Relaxed crystal structures

WO3 (P63cm), relaxed in HSE06:
{"group": "P6_3cm", "cell": {"a": 7.363, "c": 7.672}, "sites": [["W", "6c", 0.4709, 0, 0.27], ["O", "12d", 0.4257, 0.2164, 0.2462], ["O", "6c", 0.5036, 0, -0.0015]]}

WO3 (P63/m), relaxed in HSE06:
{"group": "P6_3/m", "cell": {"a": 10.778, "c": 3.716}, "sites": [["W", "6h", 0.4678, 0.1119, 0.25], ["O", "6h", 0.5038, 0.2883, 0.25], ["O", "6h", 0.5015, 0.0785, 0.75], ["O", "6h", 0.2882, 0.0182, 0.25]]}

WO2 (I4/m), relaxed in HSE06:
{"group": "I4/m", "cell": {"a": 9.937, "c": 2.916}, "sites": [["W", "8h", 0.335, 0.1835, 0], ["O", "8h", 0.1258, 0.1841, 0], ["O", "8h", 0.5437, 0.1633, 0]]}

WO2 (I4/m), no spin, relaxed in HSE06:
{"group": "I4/m", "cell": {"a": 10.108, "c": 8.805}, "sites": [["W", "8h", 0.3184, 0.1854, 0], ["W", "16i", 0.3511, 0.1749, 0.3573], ["O", "8h", 0.118, 0.1719, 0], ["O", "16i", 0.1541, 0.1937, 0.3268], ["O", "8h", 0.5264, 0.1648, 0], ["O", "16i", 0.545, 0.1663, 0.334]]}

WO3 (P6cc), relaxed in HSE06:
{"group": "P6cc", "cell": {"a": 10.216, "c": 7.562}, "sites": [["W", "12d", 0.1863, 0.4216, 0], ["O", "12d", 0.0063, 0.2806, 0.4837], ["O", "12d", 0.1626, 0.5813, 0.4844], ["O", "12d", 0.208, 0.4203, 0.2354]]}

WO3 (Iba2), relaxed in HSE06:
{"group": "Iba2", "cell": {"a": 7.414, "b": 18.597, "c": 7.617}, "sites": [["W", "8c", 0.0326, 0.0803, 0.0148], ["W", "8c", 0.2346, 0.261, 0.014], ["O", "8c", 0.1661, 0.0002, -0.0045], ["O", "8c", 0.1897, 0.1523, -0.0078], ["O", "8c", 0.8179, 0.1491, -0.0068], ["O", "8c", -0.0026, 0.2742, -0.0071], ["O", "8c", 1.0037, 0.0822, 0.2464], ["O", "8c", 0.2484, 0.251, 0.2451]]}

WO3 (P-3c1), relaxed in HSE06:
{"group": "P-3c1", "cell": {"a": 10.105, "c": 7.715}, "sites": [["W", "12g", 0.1921, 0.4216, 0.028], ["O", "12g", 0.005, 0.2784, 0.4994], ["O", "12g", 0.1628, 0.5812, 0.5045], ["O", "12g", 0.2076, 0.4201, 0.2549]]}

WO3 (P6), relaxed in HSE06:
{"group": "P6", "cell": {"a": 10.109, "c": 3.861}, "sites": [["W", "6d", 0.1904, 0.7686, 0.268], ["O", "6d", 0.007, 0.2799, 0.3182], ["O", "6d", 0.1629, 0.5799, 0.3145], ["O", "6d", 0.204, 0.7835, 0.814]]}

WO3 (Aem2), relaxed in HSE06:
{"group": "Aem2", "cell": {"a": 7.399, "b": 20.346, "c": 7.631}, "sites": [["W", "4c", 0.0315, 0.25, 0], ["W", "8d", 0.2372, 0.0825, 0.0004], ["W", "8d", 0.2641, 0.1022, 0.5002], ["O", "4c", 0.0036, 0.25, 0.7686], ["O", "8d", 0.0027, 0.0729, 0.5219], ["O", "8d", 0.182, 0.1842, 0.5202], ["O", "8d", 0.1828, 0.1825, 0.0209], ["O", "8d", 0.2505, 0.0913, 0.7697], ["O", "8d", 0.2536, 0.0934, 0.2694], ["O", "8d", 0.2968, 0.0021, 0.52], ["O", "8d", 0.4958, 0.1131, 0.0232]]}

WO3 (P3), relaxed in HSEsol:
{"group": "P3", "cell": {"a": 12.346, "c": 7.418}, "sites": [["W", "3d", 0.1611, 0.9777, 0.017], ["W", "3d", 0.7282, 0.1984, 1.0055], ["W", "3d", 0.517, 0.8359, 0.9814], ["W", "3d", 0.1794, 0.0221, 0.514], ["W", "3d", 0.681, 0.1639, 0.5055], ["W", "3d", 0.5297, 0.8013, 0.4817], ["O", "3d", 0.8819, 0.0024, 0.0364], ["O", "3d", 0.7998, 0.3633, 0.0183], ["O", "3d", 0.4389, 0.6381, 0.0166], ["O", "3d", 0.6083, 0.002, 0.9794], ["O", "3d", 0.8696, 0.1967, 0.9666], ["O", "3d", 0.6616, 0.8035, 0.9639], ["O", "3d", 0.8792, 0.9974, 0.4601], ["O", "3d", 0.8009, 0.3619, 0.4724], ["O", "3d", 0.4363, 0.6364, 0.4686], ["O", "3d", 0.6063, 0.9979, 0.5084], ["O", "3d", 0.858, 0.1969, 0.5252], ["O", "3d", 0.6721, 0.803, 0.5256], ["O", "3d", 0.202, 0.9976, 0.2503], ["O", "3d", 0.7138, 0.1661, 0.2448], ["O", "3d", 0.5488, 0.8342, 0.2431], ["O", "3d", 0.1457, 0.0023, 0.7497], ["O", "3d", 0.693, 0.1893, 0.7492], ["O", "3d", 0.5025, 0.8103, 0.7388]]}

WO3 (Pcc2), relaxed in HSEsol:
{"group": "Pcc2", "cell": {"a": 7.388, "b": 12.997, "c": 7.564}, "sites": [["W", "4e", 0.0318, 0.114, 0], ["W", "4e", 0.2366, 0.3717, 0.0013], ["W", "4e", 0.2654, 0.3407, 0.5012], ["O", "4e", 0.0029, 0.3854, 0.5209], ["O", "4e", 0.0037, 0.1171, 0.7662], ["O", "4e", 0.1661, 0.0001, 0.5182], ["O", "4e", 0.184, 0.2122, 0.5193], ["O", "4e", 0.1892, 0.2164, 0.0215], ["O", "4e", 0.2506, 0.3578, 0.7681], ["O", "4e", 0.2536, 0.3552, 0.2681], ["O", "4e", 0.2957, 0.496, 0.5198], ["O", "4e", 0.4952, 0.3248, 0.0221]]}

WO3 (Aea2), relaxed in HSEsol:
{"group": "Aea2", "cell": {"a": 10.006, "b": 17.448, "c": 7.557}, "sites": [["W", "8b", 0.0541, 0.1366, 0], ["W", "8b", 0.0773, 0.1593, 0.4994], ["W", "8b", 0.2275, 0.4632, 0.9985], ["O", "8b", 0.0068, 0.2527, 0.5192], ["O", "8b", 0.0653, 0.1482, 0.7667], ["O", "8b", 0.0675, 0.1502, 0.2647], ["O", "8b", 0.1053, 0.3894, 0.0179], ["O", "8b", 0.1177, 0.3921, 0.517], ["O", "8b", 0.1221, 0.0434, 0.0172], ["O", "8b", 0.1233, 0.0457, 0.5178], ["O", "8b", 0.2475, 0.1773, 0.0172], ["O", "8b", 0.2473, 0.4631, 0.7647]]}

WO3 (P21/c), relaxed in HSEsol:
{"group": "P2_1/c", "cell": {"a": 9.454, "b": 9.933, "c": 7.673, "beta": 113.81}, "sites": [["W", "4e", 0.0741, 0.2329, 0.065], ["W", "4e", 0.279, 0.5568, 0.1115], ["W", "4e", 0.3132, 0.5746, 0.6278], ["O", "4e", 0.0739, 0.2469, 0.2926], ["O", "4e", 0.0873, 0.6218, 0.0391], ["O", "4e", 0.0913, 0.6235, 0.5431], ["O", "4e", 0.2179, 0.117, 0.608], ["O", "4e", 0.2211, 0.1071, 0.1097], ["O", "4e", 0.2971, 0.5646, 0.8933], ["O", "4e", 0.3001, 0.5676, 0.3932], ["O", "4e", 0.3541, 0.7478, 0.1723], ["O", "4e", 0.4965, 0.0038, 0.7497]]}

WO3 (Aea2), relaxed in HSE06:
{"group": "Aea2", "cell": {"a": 10.085, "b": 17.577, "c": 7.587}, "sites": [["W", "8b", 0.0531, 0.1361, 0], ["W", "8b", 0.078, 0.1599, 0.4993], ["W", "8b", 0.2262, 0.4632, 0.9984], ["O", "8b", 0.0074, 0.2525, 0.5189], ["O", "8b", 0.065, 0.1482, 0.7671], ["O", "8b", 0.0674, 0.1503, 0.2649], ["O", "8b", 0.1054, 0.3898, 0.0174], ["O", "8b", 0.1174, 0.3923, 0.5164], ["O", "8b", 0.122, 0.044, 0.017], ["O", "8b", 0.1237, 0.0454, 0.5174], ["O", "8b", 0.2471, 0.463, 0.765], ["O", "8b", 0.2483, 0.1777, 0.0168]]}

WO3 (Pbcn), relaxed in HSE06:
{"group": "Pbcn", "cell": {"a": 7.419, "b": 7.81, "c": 7.66}, "sites": [["W", "8d", 0.2491, 0.2192, 0.0307], ["O", "8d", 0.0002, 0.2495, 0.9936], ["O", "8d", 0.2433, 0.2459, 0.2595], ["O", "8d", 0.2496, 0.4963, 0.0139]]}
